Relaxed surfaces of K3In4Bi4 (I4/mmm)

Miller indices refer to the conventional cell with roughly a = 5.2 Å, c = 32.0 Å. A slab's termination, or an adsorbate's site, needn't be the most stable one. Unless it was free, the lattice is the bulk crystal's, which may come from another functional.

A (001) slab (4 Bi, 4 In and 3 K atoms), relaxed in r2SCAN+rVV10:
11
Lattice="5.1766 0 0 0 5.1766 0 0 0 27.8273" pbc="T T F"
K 0 0 7.791
Bi 2.588 2.588 8.691
In 2.588 0 10.43
In 0 2.588 10.43
Bi 0 0 12.073
K 2.588 2.588 13.914
Bi 0 0 15.754
In 2.588 0 17.398
In 0 2.588 17.398
Bi 2.588 2.588 19.136
K 0 0 20.036
